Relaxed surfaces of MgAgF5 (Imma)

Miller indices refer to the conventional cell with roughly a = 11.1 Å, b = 7.3 Å, c = 5.3 Å. A slab's termination, or an adsorbate's site, needn't be the most stable one. Unless it was free, the lattice is the bulk crystal's, which may come from another functional.

A (101) slab (6 Ag, 30 F and 6 Mg atoms), relaxed in r2SCAN with the first 14 atoms held:
42
Lattice="7.1801 0 0 -3.5901 6.203 0 0 0 27.9439" pbc="T T F"
F 3.998 0.554 12.147
F 6.773 0.554 12.147
F 1.795 2.198 12.185
Mg 0 2.46 12.711
Mg 3.59 2.46 12.711
Ag 1.795 5.562 12.711
F 5.385 2.722 13.238
F 0.408 4.366 13.276
F 3.182 4.366 13.276
F 0.408 1.761 14.572
F 3.182 1.761 14.572
Ag 1.795 0.589 15.184
F -3.182 5.62 15.797
F -0.408 5.62 15.797
F 0.378 4.477 7.107
F 3.212 4.477 7.107
F -1.795 6.195 7.084
Ag 1.795 3.246 7.671
Mg 0.053 0.083 7.843
Mg 3.537 0.083 7.843
F 5.385 0.451 7.807
F 0.376 2.007 8.187
F 3.214 2.007 8.187
F -3.188 5.555 9.612
F -0.402 5.555 9.612
Ag -1.795 4.352 10.256
F -0.402 3.163 10.831
F 3.992 3.163 10.831
F -0.412 3.044 17.081
F 4.002 3.044 17.081
F 1.795 4.717 17.094
Ag 5.385 1.853 17.671
Mg 0.012 4.936 17.703
Mg 3.579 4.936 17.703
F -1.795 5.234 18.143
F 3.999 0.653 18.227
F 6.772 0.653 18.227
F 0.428 4.19 19.502
F 3.162 4.19 19.502
Ag 1.795 2.986 20.145
F 0.454 1.85 20.784
F 3.136 1.85 20.784

A (011) slab (12 Ag, 60 F and 12 Mg atoms), relaxed in r2SCAN with the first 30 atoms held:
84
Lattice="7.167 0 0 2.8822 14.0412 0 0 0 27.5355" pbc="T T F"
Mg 5.038 2.611 11.578
Mg 6.479 9.631 11.578
F 6.163 1.23 12.207
F 7.605 8.251 12.207
F 1.523 0.435 12.943
F 3.592 2.081 12.9
F 5.847 3.92 12.9
F 7.876 5.617 12.943
F 2.964 7.456 12.943
F 5.034 9.101 12.9
F 7.289 10.941 12.9
F 9.317 12.637 12.943
Ag 3.253 0.406 13.768
Mg 6.836 0.406 13.768
Ag 7.557 3.916 13.768
Ag 4.694 7.426 13.768
Mg 8.277 7.426 13.768
Ag 8.998 10.937 13.768
F 4.982 0.377 14.592
F 7.237 2.216 14.592
F 2.099 3.912 14.635
F 4.354 5.751 14.635
F 6.424 7.397 14.592
F 8.679 9.236 14.592
F 3.54 10.933 14.635
F 5.795 12.772 14.635
F 1.783 6.602 15.328
F 3.224 13.622 15.328
Mg 2.908 5.221 15.957
Mg 4.35 12.242 15.957
F 2.586 5.244 7.77
F 3.716 12.532 7.907
F 0.73 1.548 8.409
F 6.366 11.454 8.425
F 8.202 13.517 8.413
F 2.858 3.191 8.483
F 5.084 4.757 8.649
F 7.043 6.524 8.665
Mg 2.9 13.91 8.866
F 3.57 10.069 9.02
F 2.038 7.829 9.248
Ag 2.514 1.491 9.305
Ag 8.013 11.82 9.346
Mg 4.621 11.667 9.359
Mg 3.236 4.916 9.5
Ag 6.817 4.851 9.46
Ag 3.791 8.26 9.702
F 4.672 13.725 9.946
F 5.643 8.62 10.134
F 4.245 1.304 10.217
F 9.668 12.387 10.2
F 6.514 3.114 10.32
F 1.396 4.894 10.292
F 7.987 10.182 10.31
F 3.996 6.499 10.431
F 3.808 3.898 10.998
F 5.465 11.173 10.963
F 5.58 10.954 16.538
F 3.922 3.68 16.572
F 5.391 8.354 17.105
F 1.401 4.671 17.226
F 7.991 9.959 17.244
F 2.873 11.739 17.216
F 6.887 2.466 17.336
F 5.143 13.549 17.319
F 3.744 6.233 17.402
F 4.715 1.127 17.589
Ag 5.596 6.593 17.833
Mg 6.152 9.936 18.035
Ag 2.571 10.002 18.076
Ag 1.375 3.033 18.19
Mg 4.766 3.186 18.176
Ag 6.873 13.362 18.231
F 7.349 7.023 18.287
F 5.817 4.784 18.516
Mg 6.488 0.943 18.669
F 2.344 8.328 18.87
F 4.304 10.096 18.887
F 1.186 1.336 19.122
F 3.022 3.398 19.111
F 6.53 11.662 19.053
F 8.658 13.305 19.126
F 5.672 2.321 19.628
F 6.802 9.609 19.765

A (112) slab (10 Ag, 50 F and 10 Mg atoms), relaxed in r2SCAN with the first 28 atoms held:
70
Lattice="7.167 0 0 2.1556 12.2404 0 0 0 27.8586" pbc="T T F"
F 4.406 4.935 11.507
F 3.541 8.849 11.82
F 6.435 3.365 12.154
F 6.068 9.855 12.223
Ag 6.116 5.248 12.316
Mg 7.193 11.369 12.316
F 6.163 0.642 12.409
F 5.796 7.131 12.478
F 1.523 1.648 12.812
F 7.825 5.562 13.125
F 3.592 0.096 13.361
Ag 3.253 1.97 13.572
Mg 6.836 1.97 13.572
F 2.913 3.845 13.782
F 8.003 10.619 14.019
F 4.982 2.293 14.331
F 7.509 3.299 14.734
F 2.864 9.05 14.665
Mg 1.467 4.813 14.827
Ag 2.545 10.933 14.827
F 2.593 6.326 14.921
F 7.237 0.575 14.989
F 5.119 7.332 15.323
F 4.254 11.247 15.636
F 7.189 5.78 15.872
Mg 3.266 7.655 16.083
Ag 6.849 7.655 16.083
F 6.509 9.529 16.294
F 8.725 11.182 6.232
F 0.987 1.721 7.279
Mg 7.119 0.162 7.399
F 3.515 2.637 7.729
F 5.596 1.026 8.235
Ag 5.278 2.933 8.497
Mg 1.733 2.844 8.606
F 4.954 4.833 8.726
F 3.003 11.558 8.902
F 7.057 3.24 9.227
F 2.333 4.47 9.315
F 5.027 9.964 9.644
Ag 4.694 11.845 9.813
Mg 3.606 5.712 9.917
F 4.617 7.281 9.857
F 2.197 1.515 9.954
F 7.242 8.248 10.288
F 6.404 12.161 10.626
F 2.129 6.67 10.832
Ag 1.803 8.549 11.071
Mg 5.39 8.54 11.063
F 8.648 10.428 11.241
F 2.31 4.016 16.443
F 1.417 8.008 16.808
F 3.928 9.048 17.182
F 6.379 11.961 17.166
F 4.311 2.479 17.355
Mg 5.062 10.553 17.363
Ag 3.913 4.376 17.472
F 3.581 6.269 17.513
F 6.878 1.583 18.116
F 3.632 11.714 18.214
Mg 5.015 0.941 18.343
F 5.464 4.643 18.475
Ag 1.551 1.336 18.727
F 5.862 10.076 19.097
F 1.675 3.147 19.187
F 3.343 1.092 19.431
F 7.555 8.062 19.484
Ag 7.737 9.923 19.557
F 7.892 11.879 19.61
F 2.364 9.784 20.062

A (001) slab (8 Ag, 40 F and 8 Mg atoms), relaxed in r2SCAN with the first 17 atoms held:
56
Lattice="7.1801 0 0 0 11.108 0 0 0 24.6828" pbc="T T F"
Mg 0 5.554 10.55
Mg 3.59 5.554 10.55
F 1.795 5.554 11.138
Ag 5.385 2.777 11.931
F 3.998 4.099 11.904
F 6.773 4.099 11.904
F 3.998 7.009 11.904
F 6.773 7.009 11.904
Ag 5.385 8.331 11.931
F 3.998 1.455 11.958
F 6.773 1.455 11.958
F 3.998 9.653 11.958
F 6.773 9.653 11.958
F 1.795 0 12.725
Mg 0 0 13.312
Mg 3.59 0 13.312
F 5.385 0 13.9
F 1.795 0 7.274
F 5.385 0 7.606
Mg 0.051 0 8.107
Mg 3.539 0 8.107
F 0.316 1.529 9.148
F 3.274 1.529 9.148
F 0.388 4.199 9.118
F 3.202 4.199 9.118
F 0.388 6.909 9.118
F 3.202 6.909 9.118
F 0.316 9.579 9.148
F 3.274 9.579 9.148
Ag 1.795 2.87 9.219
Ag 1.795 8.238 9.219
F 5.385 5.554 9.961
F 0.404 1.479 14.618
F 3.186 1.479 14.618
F 0.404 9.629 14.618
F 3.186 9.629 14.618
Ag 1.795 2.801 14.69
F 0.407 4.118 14.697
F 3.183 4.118 14.697
F 0.407 6.99 14.697
F 3.183 6.99 14.697
Ag 1.795 8.307 14.69
F 5.385 5.554 15.43
Mg 3.611 5.554 16.112
Mg 7.16 5.554 16.112
F 1.795 5.554 16.618
F 4.037 1.39 17.416
F 6.733 1.39 17.416
Ag 5.385 2.687 17.38
F 4.026 4.063 17.384
F 6.744 4.063 17.384
F 4.026 7.045 17.384
F 6.744 7.045 17.384
Ag 5.385 8.421 17.38
F 4.037 9.718 17.416
F 6.733 9.718 17.416

A (001) slab (16 Ag, 80 F and 16 Mg atoms), relaxed in r2SCAN with the first 36 atoms held:
112
Lattice="13.2266 0 0 5.431 12.0601 0 0 0 25.5029" pbc="T T F"
F 10.303 4.523 10.782
F 6.405 10.553 10.782
Mg 0 0 11.37
Mg 11.278 3.015 11.37
Mg 9.329 6.03 11.37
Mg 7.38 9.045 11.37
F 12.252 1.508 11.958
F 8.354 7.538 11.958
F 1.443 0.448 12.725
F 9.835 2.568 12.725
F 12.278 4.147 12.725
F 8.328 4.898 12.725
F 10.772 6.478 12.725
F 5.937 8.598 12.725
F 8.381 10.177 12.725
F 17.657 10.928 12.725
Ag 3.307 0 12.751
F 7.614 1.132 12.778
F 3.664 1.883 12.778
Ag 7.971 3.015 12.751
F 6.108 3.463 12.778
F 14.499 5.583 12.778
Ag 12.635 6.03 12.751
F 3.716 7.162 12.778
F 12.993 7.913 12.778
Ag 4.073 9.045 12.751
F 15.436 9.493 12.778
F 10.601 11.613 12.778
F 3.69 4.523 13.545
F 13.019 10.553 13.545
Mg 6.613 0 14.133
Mg 4.664 3.015 14.133
Mg 2.716 6.03 14.133
Mg 13.993 9.045 14.133
F 5.639 1.508 14.721
F 14.968 7.538 14.721
F 14.47 5.535 7.309
F 3.771 7.169 7.309
F 12.938 7.906 7.309
F 15.465 9.54 7.309
F 12.19 4.144 7.364
Ag 12.565 5.984 7.351
F 10.733 6.398 7.364
F 5.976 8.677 7.364
Ag 4.144 9.091 7.351
F 17.746 10.931 7.364
F 3.747 4.435 7.979
F 12.962 10.64 7.979
F 5.639 1.508 8.421
Mg 15.937 6.037 8.496
Mg 13.998 9.038 8.496
Mg 4.638 3.055 8.794
Mg 12.07 12.02 8.794
F 14.968 7.538 9.207
F 8.08 0.646 9.853
F 0.855 1.144 9.944
F 10.423 1.871 9.944
F 3.198 2.369 9.853
F 5.856 4.087 9.853
F 7.935 5.721 9.944
F 8.774 9.354 9.944
F 10.853 10.988 9.853
Ag 9.927 0.023 9.962
Ag 1.351 2.992 9.962
F 15.103 4.825 9.986
Ag 6.046 6.027 9.962
F 4.158 6.3 9.986
F 12.55 8.775 9.986
Ag 10.663 9.048 9.962
F 14.832 10.25 9.986
F 12.77 3.577 10.101
F 10.454 7.161 10.101
F 6.255 7.915 10.101
F 17.165 11.499 10.101
F 8.057 0.482 15.438
F 3.221 2.533 15.438
F 5.697 4.133 15.438
F 11.012 10.942 15.438
F 0.99 1.13 15.498
F 10.287 1.885 15.498
F 15.002 4.888 15.545
F 7.892 5.591 15.498
F 4.143 6.418 15.545
F 12.566 8.657 15.545
F 8.817 9.484 15.498
F 14.933 10.187 15.545
Ag 1.382 3.017 15.555
Ag 6.011 6.009 15.555
Ag 10.698 9.066 15.555
Ag 15.327 12.058 15.555
F 12.757 3.503 15.716
F 10.382 7.179 15.716
F 6.327 7.897 15.716
F 17.178 11.572 15.716
F 10.522 4.664 16.581
F 6.186 10.411 16.581
Mg 0.07 0.078 16.88
Mg 11.207 2.937 16.88
Mg 9.229 5.998 16.88
Mg 7.48 9.077 16.88
F 12.252 1.508 17.505
F 8.354 7.538 17.505
F 7.656 1.202 18.238
F 3.622 1.813 18.238
F 6.188 3.472 18.238
F 10.52 11.603 18.238
F 1.352 0.4 18.294
F 9.925 2.615 18.294
Ag 8.01 3.041 18.27
F 8.409 4.961 18.294
F 8.3 10.114 18.294
Ag 8.698 12.035 18.27

A (211) slab (16 Ag, 80 F and 16 Mg atoms), relaxed in r2SCAN with the first 46 atoms held:
112
Lattice="9.0595 0 0 2.3217 14.1447 0 0 0 28.1539" pbc="T T F"
F 6.311 4.751 11.864
F 7.472 11.823 11.864
F 4.027 6.323 12.22
F 8.524 6.349 12.187
F 5.188 13.395 12.22
F 9.685 13.421 12.187
Ag 3.949 0.825 12.358
Ag 8.479 0.825 12.358
Mg 4.53 4.362 12.358
Ag 5.11 7.898 12.358
Ag 9.64 7.898 12.358
Mg 5.691 11.434 12.358
F 0.536 2.374 12.529
F 5.033 2.401 12.495
F 1.696 9.447 12.529
F 6.193 9.473 12.495
F 2.749 3.972 12.851
F 3.909 11.045 12.851
F 2.833 1.353 13.824
F 3.994 8.425 13.824
F 7.396 1.327 13.857
F 8.557 8.399 13.857
Mg 1.684 3.006 14.077
Mg 2.845 10.079 14.077
F 5.033 4.686 14.297
F 9.595 4.659 14.33
F 10.756 11.732 14.33
F 6.193 11.758 14.297
F 0.62 2.04 15.303
F 1.781 9.112 15.303
F 2.833 3.638 15.625
F 3.994 10.711 15.625
F 7.396 3.612 15.659
F 8.557 10.684 15.659
Mg 7.899 1.651 15.796
Ag 3.949 5.187 15.796
Ag 8.479 5.187 15.796
Mg 9.06 8.723 15.796
Ag 5.11 12.259 15.796
Ag 9.64 12.259 15.796
F 9.562 6.762 15.934
F 10.723 13.835 15.934
F 5.065 6.736 15.967
F 6.226 13.808 15.967
F 6.117 1.262 16.29
F 7.278 8.334 16.29
F 2.362 9.907 6.938
F 6.996 3.624 7.335
F 7.732 10.418 7.636
F 5.19 1.593 7.97
F 2.415 2.528 8.163
F 2.476 12.208 8.27
F 3.015 6.876 8.499
Ag 10.57 10.518 8.471
F 8.928 1.622 8.606
Ag 5.658 3.38 8.616
F 9.759 8.793 8.716
F 5.645 9.116 8.788
Mg 3.631 1.181 9.025
Ag 0.791 3.297 8.985
Ag 6.455 10.788 8.977
F 4.514 14.139 9.02
Mg 1.286 6.954 9.068
F 7.299 12.559 9.137
Mg 2.577 13.93 9.131
F 1.749 4.951 9.161
F 5.954 5.158 9.242
F 8.552 6.526 9.386
F 9.793 13.844 9.621
F 4.266 2.964 9.971
F 8.304 3.897 10.033
F 9.668 11.112 10.107
F 5.198 11.197 10.424
Mg 7.378 5.679 10.583
Mg 8.616 12.705 10.584
F 4.808 0.399 10.663
F 1.738 7.343 10.94
F 6.262 7.347 10.934
F 0.648 0.266 11.005
F 3.882 12.819 17.149
F 2.791 5.742 17.214
F 7.327 5.738 17.22
F 8.781 12.686 17.491
Mg 4.973 0.38 17.57
Mg 6.211 7.406 17.571
F 8.392 1.888 17.73
F 3.921 1.972 18.047
F 5.286 9.188 18.121
F 9.323 10.121 18.183
F 6.118 13.385 18.533
F 5.037 6.558 18.768
F 7.635 7.927 18.912
F 6.291 0.526 19.017
F 2.781 8.134 18.993
Mg 4.275 13.3 19.023
Mg 3.244 6.131 19.086
Mg 9.959 11.904 19.129
F 2.338 13.09 19.134
Ag 7.134 2.297 19.177
Ag 3.738 9.788 19.169
F 7.945 3.969 19.366
F 3.831 4.292 19.438
Ag 7.931 9.705 19.538
F 4.661 11.463 19.548
Ag 3.019 2.567 19.683
F 1.514 6.209 19.655
F 2.054 0.877 19.884
F 2.115 10.557 19.991
F 8.399 11.492 20.184
F 5.857 2.667 20.518
F 6.593 9.461 20.819
F 2.168 3.178 21.216
